Relaxed structures from a DFT study of the Al vacancy on Al-terminated D022 Al3Ti(001)

They can include metastable forms and reference structures, such as a clean host or a free molecule. Learned potentials proposed many of the starting structures, and made any amorphous part.

A slab (Al63Ti16), relaxed in r2SCAN with the first 32 atoms held:
79
Lattice="7.6493 -7.6493 0 7.6493 7.6493 0 0 0 24" pbc="T T F"
Al 7.649 -5.737 6.5
Al 5.737 -3.825 6.5
Al 9.562 -3.825 6.5
Al 3.825 -1.912 6.5
Al 7.649 -1.912 6.5
Al 11.474 -1.912 6.5
Al 1.912 0 6.5
Al 5.737 0 6.5
Al 9.562 0 6.5
Al 13.386 0 6.5
Al 3.825 1.912 6.5
Al 7.649 1.912 6.5
Al 11.474 1.912 6.5
Al 5.737 3.825 6.5
Al 9.562 3.825 6.5
Al 7.649 5.737 6.5
Ti 5.737 -5.737 8.64
Al 3.825 -3.825 8.64
Al 7.649 -3.825 8.64
Ti 1.912 -1.912 8.64
Ti 5.737 -1.912 8.64
Ti 9.562 -1.912 8.64
Al 0 0 8.64
Al 3.825 0 8.64
Al 7.649 0 8.64
Al 11.474 0 8.64
Ti 1.912 1.912 8.64
Ti 5.737 1.912 8.64
Ti 9.562 1.912 8.64
Al 3.825 3.825 8.64
Al 7.649 3.825 8.64
Ti 5.737 5.737 8.64
Al 7.652 -5.739 10.768
Al 5.737 -3.824 10.762
Al 9.562 -3.827 10.772
Al 3.822 -1.91 10.767
Al 7.65 -1.909 10.767
Al 11.473 -1.909 10.767
Al 1.912 0 10.774
Al 5.736 0 10.762
Al 9.562 0 10.767
Al 13.387 0 10.762
Al 3.822 1.91 10.768
Al 7.65 1.909 10.767
Al 11.473 1.91 10.767
Al 5.737 3.825 10.762
Al 9.561 3.827 10.772
Al 7.652 5.739 10.768
Al 5.751 -5.73 12.857
Ti 7.659 -3.818 12.901
Ti 11.465 -3.818 12.901
Al 1.912 -1.893 12.9
Al 5.723 -1.919 12.857
Al 9.562 -1.911 12.869
Ti 3.827 0 12.894
Ti 7.631 0 12.935
Ti 11.492 0 12.936
Ti 15.296 0 12.894
Al 1.913 1.893 12.901
Al 5.723 1.919 12.857
Al 9.561 1.911 12.871
Ti 7.658 3.818 12.901
Ti 11.465 3.818 12.901
Al 5.752 5.73 12.857
Al 7.728 -5.758 14.925
Al 5.737 -3.824 14.905
Al 3.745 -1.892 14.925
Al 7.626 -1.915 14.941
Al 11.497 -1.915 14.941
Al 5.655 0 14.948
Al 9.562 0 14.946
Al 13.469 0 14.948
Al 3.746 1.891 14.924
Al 7.625 1.915 14.942
Al 11.498 1.915 14.941
Al 5.737 3.826 14.905
Al 7.729 5.758 14.925
Al 9.562 -3.854 15
Al 9.562 3.853 15
